Relaxed structures: Cmcm TiSi2(010) on Fm-3m Na2Te(111)

9 cells of TiSi2(010) on 5 of Na2Te(111), with [10-1] along [10-1]; the film is strained by +2.0% and −2.0% in the plane and +0.0% along its normal. The learned potential PET-MAD placed the film on the substrate, for up to three pairs of terminations. DFT then relaxed up to 6 Å on each side of the interface, with the rest of the substrate held and the rest of the film rigid, and the same atoms of each slab alone.

The interface (50 Na, 72 Si, 25 Te and 36 Ti atoms), relaxed in r2SCAN+rVV10:
183
Lattice="5.1078 0 0 -2.5539 22.1172 0 0 0 46.08" pbc="T T F"
Na 2.556 1.477 7.109
Na 0.002 5.901 7.109
Na 2.556 10.324 7.109
Na 0.002 14.748 7.109
Na 2.556 19.171 7.109
Te 0.004 2.951 7.979
Te 2.558 7.375 7.979
Te 0.004 11.798 7.979
Te 2.558 16.222 7.979
Te 0.004 20.645 7.979
Na 0.007 0.006 9.079
Na 2.561 4.429 9.079
Na 0.007 8.853 9.079
Na 2.561 13.276 9.079
Na 0.007 17.7 9.079
Na -0.005 2.946 11.141
Na 2.549 7.369 11.141
Na -0.005 11.792 11.141
Na 2.549 16.216 11.141
Na -0.004 20.639 11.141
Te 0 0 12.19
Te 2.554 4.423 12.19
Te 0 8.847 12.19
Te 2.554 13.27 12.19
Te 0 17.694 12.19
Na 2.554 1.474 13.232
Na 0 5.898 13.232
Na 2.554 10.321 13.232
Na 0 14.745 13.232
Na 2.554 19.168 13.232
Na 0 0 15.318
Na 2.554 4.423 15.318
Na 0 8.847 15.318
Na 2.554 13.27 15.318
Na 0 17.694 15.318
Te 2.554 1.474 16.36
Te 0 5.898 16.36
Te 2.554 10.321 16.36
Te 0 14.745 16.36
Te 2.554 19.168 16.36
Na 0 2.949 17.403
Na 2.554 7.372 17.403
Na 0 11.796 17.403
Na 2.554 16.219 17.403
Na 0 20.643 17.403
Na 2.554 1.474 19.488
Na 0 5.898 19.488
Na 2.554 10.321 19.488
Na 0 14.745 19.488
Na 2.554 19.168 19.488
Te 0 2.949 20.531
Te 2.554 7.372 20.531
Te 0 11.796 20.531
Te 2.554 16.219 20.531
Te 0 20.643 20.531
Na 2.525 4.418 21.534
Na 0.015 0.001 21.555
Na 0.036 8.848 21.569
Na 2.542 13.271 21.628
Na -0.006 17.699 21.614
Na 2.653 7.357 23.614
Na -0.082 2.994 23.654
Na -0.011 11.752 23.717
Na 0.038 20.686 23.721
Na 2.522 16.211 23.788
Te 2.46 4.456 24.641
Te 0.009 0.054 24.699
Te 0.177 8.801 24.703
Te 0.038 17.722 24.813
Te 2.44 13.202 24.854
Na 0.021 5.904 25.435
Na 2.711 10.202 25.425
Na 2.401 1.58 25.515
Na -0.184 14.725 25.495
Na 2.714 19.247 25.537
Si 1.135 21.462 27.661
Si 3.945 4.27 27.785
Si 1.343 16.548 27.771
Ti 1.401 4.271 27.948
Ti -1.424 21.534 27.935
Ti 1.078 9.176 27.959
Ti 3.735 11.733 28.036
Ti 1.346 14.091 28.025
Ti -1.221 16.645 27.992
Ti 3.882 1.793 28.121
Si 1.166 11.627 28.076
Ti 1.14 19.014 28.076
Ti 3.75 6.744 28.159
Si 3.657 9.234 28.234
Si 1.309 1.846 28.524
Si 1.205 6.722 28.492
Si -1.224 14.196 28.463
Si -1.392 19.075 28.549
Si 2.62 0.492 29.928
Si -0.09 3.178 29.934
Si 2.433 10.476 29.924
Si 2.432 15.482 29.897
Si 2.354 20.424 29.913
Si 2.587 5.431 29.972
Si -0.104 8.039 30.015
Si 0.026 12.876 29.984
Si 0.015 17.756 29.978
Ti 0.023 0.688 30.729
Ti 2.464 3.025 30.722
Ti -0.001 5.57 30.718
Ti 2.469 7.983 30.686
Ti -0.071 10.461 30.704
Ti 2.539 12.954 30.693
Ti -0.102 15.348 30.708
Ti 2.538 17.893 30.715
Ti -0.133 20.238 30.718
Si 1.231 1.859 32.707
Si 3.788 1.858 32.68
Si 1.228 4.313 32.672
Si 3.78 4.315 32.684
Si 1.226 6.771 32.697
Si 3.774 6.775 32.677
Si 1.216 9.233 32.666
Si 3.768 9.235 32.682
Si -1.336 11.695 32.667
Si 1.224 11.691 32.682
Si 1.228 14.15 32.665
Si -1.333 14.157 32.692
Si -1.335 16.61 32.67
Si 1.22 16.608 32.68
Si -1.343 19.064 32.705
Si 1.214 19.067 32.678
Si -1.336 21.52 32.674
Si 1.22 21.521 32.688
Ti 2.498 0.632 34.684
Ti -0.056 3.089 34.684
Ti 2.498 5.547 34.684
Ti -0.056 8.004 34.684
Ti 2.498 10.462 34.684
Ti -0.056 12.919 34.684
Ti 2.498 15.377 34.684
Ti -0.056 17.834 34.684
Ti 2.498 20.292 34.684
Si -0.053 0.631 35.3
Si 2.501 3.088 35.3
Si -0.053 5.546 35.3
Si 2.501 8.003 35.3
Si -0.053 10.461 35.3
Si 2.501 12.918 35.3
Si -0.053 15.376 35.3
Si 2.501 17.833 35.3
Si -0.053 20.291 35.3
Si 3.776 1.861 36.92
Si 1.222 4.318 36.92
Si 3.776 6.776 36.92
Si 1.222 9.233 36.92
Si -1.332 11.691 36.92
Si 1.222 14.148 36.92
Si -1.332 16.606 36.92
Si 1.222 19.063 36.92
Si -1.332 21.521 36.92
Ti 1.221 1.86 37.406
Ti 3.775 4.318 37.406
Ti 1.221 6.775 37.406
Ti 3.775 9.233 37.406
Ti 1.221 11.69 37.406
Ti -1.333 14.148 37.406
Ti 1.221 16.605 37.406
Ti -1.333 19.063 37.406
Ti 1.221 21.52 37.406
Si -0.051 0.631 39.437
Si 2.495 0.633 39.421
Si -0.059 3.091 39.421
Si 2.502 3.088 39.437
Si -0.052 5.546 39.437
Si 2.495 5.548 39.421
Si -0.059 8.006 39.421
Si 2.502 8.003 39.437
Si -0.052 10.461 39.437
Si 2.495 10.463 39.421
Si -0.059 12.921 39.421
Si 2.502 12.918 39.437
Si -0.052 15.376 39.437
Si 2.495 15.378 39.421
Si -0.059 17.836 39.421
Si 2.502 17.833 39.437
Si -0.051 20.291 39.437
Si 2.495 20.293 39.421

The strained slab of Cmcm TiSi2(010) alone (72 Si and 36 Ti atoms), relaxed in r2SCAN+rVV10:
108
Lattice="5.1078 0 0 -2.5539 22.1172 0 0 0 25.6" pbc="T T F"
Si 1.179 21.514 6.649
Si 3.755 4.302 6.656
Si 3.758 9.218 6.779
Si 1.179 16.595 6.899
Ti 3.748 1.849 7.04
Ti 1.2 4.302 7.015
Ti 1.202 9.207 7.037
Ti -1.375 21.518 7.013
Ti 3.753 6.75 7.053
Ti -1.345 11.664 7.084
Ti 1.183 14.142 7.091
Ti -1.372 16.607 7.057
Ti 1.184 19.07 7.059
Si 1.202 11.664 7.398
Si -1.364 14.146 7.356
Si 1.193 1.851 7.512
Si 1.2 6.753 7.503
Si -1.371 19.067 7.491
Si 2.582 0.509 8.908
Si -0.197 3.191 8.909
Si 2.584 5.418 8.916
Si -0.18 8.074 8.936
Si 2.568 10.363 8.926
Si 2.396 15.427 8.945
Si 2.351 20.399 8.915
Si -0.088 12.91 9.04
Si -0.009 17.76 8.96
Ti -0.025 0.683 9.711
Ti 2.411 3.016 9.711
Ti -0.022 5.586 9.714
Ti 2.42 7.938 9.708
Ti -0.026 10.469 9.719
Ti 2.469 12.901 9.683
Ti -0.128 15.352 9.714
Ti 2.507 17.871 9.701
Ti -0.152 20.235 9.718
Si 1.192 1.85 11.698
Si 3.746 1.849 11.674
Si 1.193 4.304 11.67
Si 3.746 4.305 11.679
Si 1.194 6.758 11.697
Si 3.748 6.761 11.674
Si 1.196 9.215 11.674
Si 3.746 9.218 11.681
Si 1.202 11.672 11.692
Si 3.75 11.677 11.672
Si -1.37 14.141 11.691
Si 1.189 14.136 11.672
Si -1.364 16.6 11.673
Si 1.193 16.595 11.682
Si -1.366 19.058 11.696
Si 1.189 19.054 11.674
Si -1.364 21.512 11.671
Si 1.191 21.511 11.679
Ti 2.469 0.62 13.687
Ti -0.085 3.078 13.687
Ti 2.469 5.535 13.687
Ti -0.085 7.993 13.687
Ti 2.469 10.45 13.687
Ti -0.085 12.908 13.687
Ti 2.469 15.365 13.687
Ti -0.085 17.823 13.687
Ti 2.469 20.28 13.687
Si 5.025 0.619 14.303
Si 2.471 3.077 14.303
Si -0.082 5.534 14.303
Si 2.471 7.992 14.303
Si -0.082 10.449 14.303
Si 2.472 12.907 14.303
Si -0.082 15.364 14.303
Si 2.471 17.822 14.303
Si -0.082 20.279 14.303
Si 3.746 1.85 15.923
Si 1.192 4.307 15.923
Si 3.746 6.765 15.923
Si 1.192 9.222 15.923
Si 3.746 11.68 15.923
Si 1.192 14.137 15.923
Si -1.361 16.594 15.923
Si 1.192 19.052 15.923
Si -1.361 21.509 15.923
Ti 1.192 1.849 16.409
Ti 3.746 4.306 16.409
Ti 1.192 6.764 16.409
Ti 3.746 9.221 16.409
Ti 1.192 11.679 16.409
Ti -1.362 14.136 16.409
Ti 1.192 16.594 16.409
Ti -1.362 19.051 16.409
Ti 1.192 21.509 16.409
Si 2.466 0.622 18.425
Si 5.027 0.619 18.44
Si -0.088 3.08 18.425
Si 2.473 3.077 18.44
Si -0.081 5.534 18.44
Si 2.466 5.537 18.425
Si -0.088 7.995 18.425
Si 2.473 7.992 18.44
Si -0.081 10.449 18.44
Si 2.466 10.452 18.425
Si -0.088 12.909 18.425
Si 2.473 12.907 18.44
Si -0.081 15.364 18.44
Si 2.466 15.367 18.425
Si -0.088 17.825 18.425
Si 2.473 17.822 18.44
Si -0.081 20.279 18.44
Si 2.466 20.282 18.425

The interface (50 Na, 72 Si, 25 Te and 36 Ti atoms), relaxed in r2SCAN+rVV10:
183
Lattice="5.1078 0 0 -2.5539 22.1172 0 0 0 46.08" pbc="T T F"
Na 2.556 1.477 6.639
Na 0.002 5.901 6.639
Na 2.556 10.324 6.639
Na 0.002 14.748 6.639
Na 2.556 19.171 6.639
Te 0.004 2.951 7.508
Te 2.558 7.375 7.508
Te 0.004 11.798 7.508
Te 2.558 16.222 7.508
Te 0.004 20.645 7.508
Na 0.007 0.006 8.609
Na 2.561 4.429 8.609
Na 0.007 8.853 8.609
Na 2.561 13.276 8.609
Na 0.007 17.7 8.609
Na -0.005 2.946 10.671
Na 2.549 7.369 10.671
Na -0.005 11.792 10.671
Na 2.549 16.216 10.671
Na -0.004 20.639 10.671
Te 0 0 11.72
Te 2.554 4.423 11.72
Te 0 8.847 11.72
Te 2.554 13.27 11.72
Te 0 17.694 11.72
Na 2.554 1.474 12.762
Na 0 5.898 12.762
Na 2.554 10.321 12.762
Na 0 14.745 12.762
Na 2.554 19.168 12.762
Na 0 0 14.847
Na 2.554 4.423 14.847
Na 0 8.847 14.847
Na 2.554 13.27 14.847
Na 0 17.694 14.847
Te 2.554 1.474 15.89
Te 0 5.898 15.89
Te 2.554 10.321 15.89
Te 0 14.745 15.89
Te 2.554 19.168 15.89
Na 0 2.949 16.933
Na 2.554 7.372 16.933
Na 0 11.796 16.933
Na 2.554 16.219 16.933
Na 0 20.643 16.933
Na 2.554 1.474 19.018
Na 0 5.898 19.018
Na 2.554 10.321 19.018
Na 0 14.745 19.018
Na 2.554 19.168 19.018
Te 0 2.949 20.06
Te 2.554 7.372 20.06
Te 0 11.796 20.06
Te 2.554 16.219 20.06
Te 0 20.643 20.06
Na 0 8.828 21.043
Na 0 0.027 21.083
Na 2.555 4.437 21.081
Na 2.555 13.254 21.094
Na 0 17.692 21.076
Na 2.558 7.365 23.122
Na 0.003 3.054 23.173
Na 0.003 11.72 23.226
Na 2.554 16.252 23.187
Na 0 20.635 23.226
Te 0.004 8.82 24.091
Te 0 17.703 24.138
Te 2.558 4.472 24.165
Te 0.002 0.06 24.35
Te 2.558 13.192 24.401
Na 2.557 1.598 25.128
Na 0.004 5.951 25.086
Na 0.003 14.813 25.144
Na 2.559 10.098 25.171
Na 2.552 19.129 25.172
Si 0.009 0.33 27.215
Si 2.562 12.689 27.234
Si 2.566 7.81 27.698
Si 0.012 10.236 27.695
Si 0.012 20.07 27.716
Si 2.56 2.835 27.822
Si 2.565 17.58 27.799
Si 0.007 5.273 27.922
Si 0.008 15.123 27.972
Ti 2.564 0.38 28.208
Ti 0.005 2.806 28.212
Ti 2.56 5.317 28.207
Ti 0.013 7.763 28.223
Ti 2.568 10.249 28.242
Ti 0.008 12.679 28.204
Ti 2.56 15.117 28.234
Ti 0.01 17.599 28.229
Ti 2.568 20.05 28.25
Si 1.283 1.61 30.164
Si 3.842 1.61 30.163
Si 1.282 4.072 30.19
Si 3.841 4.071 30.192
Si 1.29 6.536 30.193
Si 3.838 6.535 30.189
Si 1.29 8.991 30.187
Si 3.841 8.992 30.19
Si -1.262 11.45 30.167
Si 1.283 11.451 30.169
Si -1.269 13.899 30.186
Si 1.286 13.901 30.185
Si -1.275 16.364 30.208
Si 1.292 16.364 30.209
Si -1.266 18.82 30.202
Si 1.289 18.819 30.199
Si -1.264 21.276 30.175
Si 1.286 21.277 30.176
Ti 0.009 0.388 32.192
Ti 2.562 2.844 32.176
Ti 0.01 5.303 32.183
Ti 2.565 7.762 32.191
Ti 0.01 10.221 32.182
Ti 2.563 12.675 32.194
Ti 0.009 15.132 32.185
Ti 2.564 17.592 32.199
Ti 0.011 20.051 32.188
Si 2.563 0.389 32.781
Si 0.01 2.846 32.781
Si 2.563 5.303 32.781
Si 0.01 7.761 32.781
Si 2.563 10.218 32.781
Si 0.01 12.676 32.781
Si 2.563 15.133 32.781
Si 0.01 17.591 32.781
Si 2.563 20.048 32.781
Si 1.288 1.617 34.365
Si 3.841 4.075 34.365
Si 1.287 6.532 34.365
Si 3.841 8.99 34.365
Si 1.288 11.447 34.365
Si -1.266 13.905 34.365
Si 1.288 16.362 34.365
Si -1.266 18.82 34.365
Si 1.288 21.277 34.365
Ti 3.841 1.617 34.931
Ti 1.287 4.074 34.931
Ti 3.841 6.532 34.931
Ti 1.287 8.989 34.931
Ti -1.266 11.447 34.931
Ti 1.287 13.904 34.931
Ti -1.266 16.362 34.931
Ti 1.287 18.819 34.931
Ti -1.266 21.277 34.931
Si 0.012 0.391 36.931
Si 2.566 0.392 36.943
Si 0.013 2.849 36.943
Si 2.566 2.848 36.931
Si 0.012 5.306 36.931
Si 2.566 5.307 36.943
Si 0.012 7.764 36.943
Si 2.566 7.763 36.931
Si 0.012 10.221 36.931
Si 2.566 10.222 36.943
Si 0.013 12.679 36.943
Si 2.566 12.678 36.931
Si 0.012 15.136 36.931
Si 2.566 15.136 36.943
Si 0.012 17.594 36.943
Si 2.566 17.593 36.931
Si 0.012 20.051 36.931
Si 2.566 20.051 36.943
Ti 1.285 1.615 38.9
Ti 3.838 4.073 38.9
Ti 1.285 6.53 38.9
Ti 3.838 8.988 38.9
Ti 1.285 11.445 38.9
Ti -1.269 13.903 38.9
Ti 1.285 16.36 38.9
Ti -1.269 18.818 38.9
Ti 1.285 21.275 38.9
Si 3.84 1.615 39.498
Si 1.286 4.072 39.498
Si 3.84 6.53 39.498
Si 1.286 8.987 39.498
Si -1.268 11.445 39.498
Si 1.286 13.902 39.498
Si -1.268 16.36 39.498
Si 1.286 18.817 39.498
Si -1.268 21.275 39.498

The strained slab of Cmcm TiSi2(010) alone (72 Si and 36 Ti atoms), relaxed in r2SCAN+rVV10:
108
Lattice="5.1078 0 0 -2.5539 22.1172 0 0 0 25.6" pbc="T T F"
Si 0.012 0.386 6.958
Si 2.565 2.843 6.958
Si 0.012 5.301 6.958
Si 2.566 7.758 6.958
Si 0.011 10.216 6.958
Si 2.566 12.673 6.958
Si 0.011 15.13 6.958
Si 2.565 17.588 6.958
Si 0.012 20.045 6.958
Ti 2.565 0.386 7.45
Ti 0.012 2.843 7.45
Ti 2.565 5.301 7.45
Ti 0.011 7.758 7.45
Ti 2.565 10.216 7.45
Ti 0.012 12.673 7.45
Ti 2.565 15.131 7.45
Ti 0.011 17.588 7.45
Ti 2.566 20.046 7.45
Si 1.288 1.615 9.419
Si 3.842 1.615 9.416
Si 1.288 4.072 9.416
Si 3.842 4.072 9.419
Si 1.288 6.529 9.419
Si 3.842 6.53 9.416
Si 1.288 8.987 9.416
Si 3.842 8.987 9.419
Si -1.266 11.445 9.416
Si 1.288 11.444 9.419
Si -1.265 13.902 9.419
Si 1.288 13.902 9.416
Si -1.266 16.36 9.416
Si 1.288 16.359 9.419
Si -1.266 18.817 9.419
Si 1.288 18.817 9.416
Si -1.266 21.275 9.416
Si 1.288 21.274 9.419
Ti 0.011 0.386 11.415
Ti 2.565 2.843 11.415
Ti 0.011 5.301 11.415
Ti 2.565 7.758 11.415
Ti 0.011 10.216 11.415
Ti 2.565 12.673 11.415
Ti 0.011 15.131 11.415
Ti 2.565 17.588 11.415
Ti 0.011 20.046 11.415
Si 2.565 0.386 12.013
Si 0.011 2.843 12.013
Si 2.565 5.301 12.013
Si 0.011 7.758 12.013
Si 2.565 10.216 12.013
Si 0.011 12.673 12.013
Si 2.565 15.131 12.013
Si 0.011 17.588 12.013
Si 2.565 20.046 12.013
Si 1.289 1.615 13.597
Si 3.843 4.072 13.597
Si 1.289 6.529 13.597
Si 3.843 8.987 13.597
Si 1.289 11.444 13.597
Si -1.265 13.902 13.597
Si 1.289 16.359 13.597
Si -1.265 18.817 13.597
Si 1.289 21.274 13.597
Ti 3.843 1.614 14.163
Ti 1.289 4.072 14.163
Ti 3.843 6.529 14.163
Ti 1.289 8.986 14.163
Ti -1.265 11.444 14.163
Ti 1.289 13.901 14.163
Ti -1.265 16.359 14.163
Ti 1.289 18.816 14.163
Ti -1.265 21.274 14.163
Si 0.014 0.388 16.163
Si 2.568 0.389 16.174
Si 0.014 2.846 16.174
Si 2.568 2.846 16.163
Si 0.014 5.303 16.163
Si 2.568 5.304 16.174
Si 0.014 7.761 16.174
Si 2.568 7.761 16.163
Si 0.014 10.218 16.163
Si 2.568 10.219 16.174
Si 0.014 12.676 16.174
Si 2.568 12.676 16.163
Si 0.014 15.133 16.163
Si 2.568 15.134 16.174
Si 0.014 17.591 16.174
Si 2.568 17.59 16.163
Si 0.014 20.048 16.163
Si 2.568 20.049 16.174
Ti 1.286 1.613 18.132
Ti 3.84 4.07 18.132
Ti 1.286 6.528 18.132
Ti 3.84 8.985 18.132
Ti 1.286 11.443 18.132
Ti -1.268 13.9 18.132
Ti 1.286 16.358 18.132
Ti -1.268 18.815 18.132
Ti 1.286 21.272 18.132
Si 3.841 1.612 18.73
Si 1.287 4.07 18.73
Si 3.841 6.527 18.73
Si 1.287 8.985 18.73
Si -1.267 11.442 18.73
Si 1.287 13.9 18.73
Si -1.267 16.357 18.73
Si 1.287 18.814 18.73
Si -1.267 21.272 18.73

The interface (50 Na, 72 Si, 25 Te and 36 Ti atoms), relaxed in r2SCAN+rVV10:
183
Lattice="5.1078 0 0 -2.5539 22.1172 0 0 0 46.08" pbc="T T F"
Na 2.556 1.477 6.745
Na 0.002 5.901 6.745
Na 2.556 10.324 6.745
Na 0.002 14.748 6.745
Na 2.556 19.171 6.745
Te 0.004 2.951 7.614
Te 2.558 7.375 7.614
Te 0.004 11.798 7.614
Te 2.558 16.222 7.614
Te 0.004 20.645 7.614
Na 0.007 0.006 8.715
Na 2.561 4.429 8.715
Na 0.007 8.853 8.715
Na 2.561 13.276 8.715
Na 0.007 17.7 8.715
Na -0.005 2.946 10.777
Na 2.549 7.369 10.777
Na -0.005 11.792 10.777
Na 2.549 16.216 10.777
Na -0.004 20.639 10.777
Te 0 0 11.826
Te 2.554 4.423 11.826
Te 0 8.847 11.826
Te 2.554 13.27 11.826
Te 0 17.694 11.826
Na 2.554 1.474 12.868
Na 0 5.898 12.868
Na 2.554 10.321 12.868
Na 0 14.745 12.868
Na 2.554 19.168 12.868
Na 0 0 14.954
Na 2.554 4.423 14.954
Na 0 8.847 14.954
Na 2.554 13.27 14.954
Na 0 17.694 14.954
Te 2.554 1.474 15.996
Te 0 5.898 15.996
Te 2.554 10.321 15.996
Te 0 14.745 15.996
Te 2.554 19.168 15.996
Na 0 2.949 17.039
Na 2.554 7.372 17.039
Na 0 11.796 17.039
Na 2.554 16.219 17.039
Na 0 20.643 17.039
Na 2.554 1.474 19.124
Na 0 5.898 19.124
Na 2.554 10.321 19.124
Na 0 14.745 19.124
Na 2.554 19.168 19.124
Te 0 2.949 20.167
Te 2.554 7.372 20.167
Te 0 11.796 20.167
Te 2.554 16.219 20.167
Te 0 20.643 20.167
Na 0.004 0.002 21.204
Na 2.562 4.423 21.236
Na 0.003 8.846 21.161
Na 2.56 13.27 21.21
Na 0.007 17.692 21.219
Na 2.586 7.392 23.272
Na 0.039 11.78 23.293
Na 2.593 16.205 23.323
Na 0.031 20.642 23.311
Na 0.041 2.955 23.35
Te 0.03 8.861 24.215
Te 0.033 0.011 24.301
Te 2.603 13.245 24.394
Te 0.042 17.661 24.367
Te 2.608 4.444 24.482
Na 0.063 6.024 25.291
Na 2.595 10.273 25.275
Na 0.063 14.693 25.304
Na 2.607 19.177 25.312
Na 2.603 1.446 25.356
Si 1.423 2.845 28.018
Si 4.104 2.841 28.039
Si 1.465 7.804 28.022
Si -1.005 12.684 28.037
Si 1.436 12.681 28.003
Si 1.54 17.666 28.04
Si 1.482 0.409 28.111
Si 4.057 0.408 28.06
Si 1.433 5.394 28.094
Si 4.111 5.394 28.089
Si 4.081 7.807 28.06
Si -1.032 10.262 28.077
Si 1.459 10.26 28.126
Si -1.056 15.199 28.054
Si 1.48 15.194 28.073
Si -1.101 17.664 28.052
Si -1.077 20.084 28.061
Si 1.51 20.086 28.114
Ti 2.771 4.116 30.03
Ti 2.771 9.026 30.133
Ti 2.776 13.938 30.071
Ti 0.215 16.414 30.113
Ti 0.217 1.654 30.166
Ti 0.22 6.581 30.198
Ti 0.211 11.483 30.188
Ti 2.774 18.867 30.191
Ti 0.212 21.316 30.157
Si 2.771 1.662 30.594
Si 0.219 4.118 30.593
Si 2.773 6.568 30.614
Si 0.216 9.031 30.602
Si 2.768 11.486 30.614
Si 0.221 13.948 30.572
Si 2.771 16.401 30.59
Si 0.217 18.862 30.612
Si -2.34 21.32 30.616
Si 4.048 0.434 32.247
Si 1.501 2.891 32.237
Si 4.045 5.338 32.244
Si 1.491 7.805 32.247
Si -1.057 10.257 32.246
Si 1.494 12.726 32.239
Si -1.059 15.171 32.225
Si 1.493 17.626 32.243
Si -1.061 20.09 32.252
Ti 1.494 0.43 32.868
Ti 4.048 2.887 32.868
Ti 1.494 5.345 32.868
Ti 4.048 7.802 32.868
Ti 1.494 10.26 32.868
Ti -1.06 12.717 32.868
Ti 1.494 15.175 32.868
Ti -1.06 17.632 32.868
Ti 1.494 20.09 32.868
Si 0.217 1.658 34.852
Si 2.77 1.661 34.853
Si 0.216 4.119 34.853
Si 2.771 4.115 34.852
Si 0.217 6.573 34.852
Si 2.77 6.576 34.853
Si 0.216 9.033 34.853
Si 2.771 9.03 34.852
Si 0.217 11.488 34.852
Si 2.77 11.491 34.853
Si 0.216 13.948 34.853
Si 2.771 13.945 34.852
Si 0.217 16.403 34.852
Si 2.77 16.406 34.853
Si 0.216 18.863 34.853
Si 2.771 18.86 34.852
Si -2.338 21.321 34.853
Si 0.217 21.318 34.852
Ti 4.045 0.429 36.809
Ti 1.491 2.886 36.809
Ti 4.045 5.344 36.809
Ti 1.491 7.801 36.809
Ti -1.063 10.259 36.809
Ti 1.491 12.716 36.809
Ti -1.063 15.174 36.809
Ti 1.491 17.631 36.809
Ti -1.063 20.089 36.809
Si 1.493 0.427 37.479
Si 4.047 2.885 37.479
Si 1.493 5.342 37.479
Si 4.047 7.8 37.479
Si 1.493 10.257 37.479
Si -1.061 12.715 37.479
Si 1.493 15.172 37.479
Si -1.061 17.63 37.479
Si 1.493 20.087 37.479
Si 0.212 1.657 39.209
Si 2.766 4.114 39.209
Si 0.212 6.571 39.209
Si 2.766 9.029 39.209
Si 0.212 11.486 39.209
Si 2.766 13.944 39.209
Si 0.212 16.401 39.209
Si 2.766 18.859 39.209
Si 0.212 21.316 39.209
Ti 2.768 1.657 39.385
Ti 0.214 4.114 39.385
Ti 2.768 6.571 39.385
Ti 0.214 9.029 39.385
Ti 2.768 11.486 39.385
Ti 0.214 13.944 39.385
Ti 2.768 16.401 39.385
Ti 0.214 18.859 39.385
Ti -2.34 21.316 39.385

The strained slab of Cmcm TiSi2(010) alone (72 Si and 36 Ti atoms), relaxed in r2SCAN+rVV10:
108
Lattice="5.1078 0 0 -2.5539 22.1172 0 0 0 25.6" pbc="T T F"
Si 1.504 0.429 7.119
Si 4.058 0.429 7.066
Si 1.504 2.886 7.067
Si 4.058 2.887 7.119
Si 1.504 5.344 7.118
Si 4.058 5.344 7.066
Si 1.504 7.802 7.067
Si 4.058 7.802 7.119
Si -1.05 10.259 7.066
Si 1.504 10.259 7.119
Si -1.05 12.716 7.119
Si 1.505 12.716 7.067
Si -1.05 15.174 7.066
Si 1.504 15.174 7.118
Si -1.05 17.632 7.118
Si 1.504 17.632 7.066
Si -1.05 20.089 7.067
Si 1.504 20.089 7.119
Ti 0.227 1.658 9.197
Ti 2.781 4.115 9.197
Ti 0.227 6.573 9.197
Ti 2.781 9.03 9.197
Ti 0.227 11.488 9.197
Ti 2.781 13.945 9.197
Ti 0.227 16.403 9.196
Ti 2.781 18.86 9.197
Ti 0.227 21.318 9.197
Si 2.781 1.658 9.632
Si 0.227 4.115 9.631
Si 2.781 6.573 9.631
Si 0.227 9.03 9.632
Si 2.781 11.488 9.631
Si 0.227 13.945 9.632
Si 2.781 16.403 9.631
Si 0.227 18.86 9.632
Si -2.327 21.318 9.631
Si 4.058 0.429 11.283
Si 1.504 2.887 11.283
Si 4.058 5.344 11.282
Si 1.504 7.801 11.283
Si -1.05 10.259 11.283
Si 1.504 12.716 11.283
Si -1.05 15.174 11.283
Si 1.504 17.631 11.282
Si -1.05 20.089 11.283
Ti 1.504 0.429 11.916
Ti 4.058 2.887 11.916
Ti 1.504 5.344 11.916
Ti 4.058 7.802 11.916
Ti 1.504 10.259 11.916
Ti -1.05 12.716 11.916
Ti 1.504 15.174 11.916
Ti -1.05 17.631 11.916
Ti 1.504 20.089 11.916
Si 0.228 1.658 13.9
Si 2.78 1.661 13.902
Si 0.226 4.118 13.902
Si 2.782 4.115 13.9
Si 0.228 6.572 13.9
Si 2.78 6.575 13.902
Si 0.226 9.033 13.902
Si 2.782 9.03 13.9
Si 0.228 11.488 13.9
Si 2.78 11.49 13.902
Si 0.226 13.948 13.902
Si 2.782 13.945 13.9
Si 0.228 16.402 13.9
Si 2.78 16.405 13.902
Si 0.226 18.863 13.902
Si 2.782 18.86 13.9
Si -2.328 21.32 13.902
Si 0.228 21.317 13.9
Ti 4.055 0.428 15.857
Ti 1.502 2.886 15.857
Ti 4.055 5.343 15.857
Ti 1.502 7.801 15.857
Ti -1.052 10.258 15.857
Ti 1.501 12.716 15.857
Ti -1.052 15.173 15.857
Ti 1.502 17.631 15.857
Ti -1.052 20.088 15.857
Si 1.503 0.427 16.527
Si 4.057 2.884 16.527
Si 1.503 5.342 16.527
Si 4.057 7.799 16.527
Si 1.503 10.257 16.527
Si -1.051 12.714 16.527
Si 1.503 15.172 16.527
Si -1.051 17.629 16.527
Si 1.503 20.087 16.527
Si 0.222 1.656 18.257
Si 2.776 4.114 18.257
Si 0.222 6.571 18.257
Si 2.776 9.028 18.257
Si 0.222 11.486 18.257
Si 2.776 13.943 18.257
Si 0.222 16.401 18.257
Si 2.776 18.858 18.257
Si 0.222 21.316 18.257
Ti 2.778 1.656 18.433
Ti 0.224 4.114 18.433
Ti 2.778 6.571 18.433
Ti 0.225 9.028 18.433
Ti 2.778 11.486 18.433
Ti 0.224 13.943 18.433
Ti 2.778 16.401 18.433
Ti 0.225 18.858 18.433
Ti -2.329 21.316 18.433
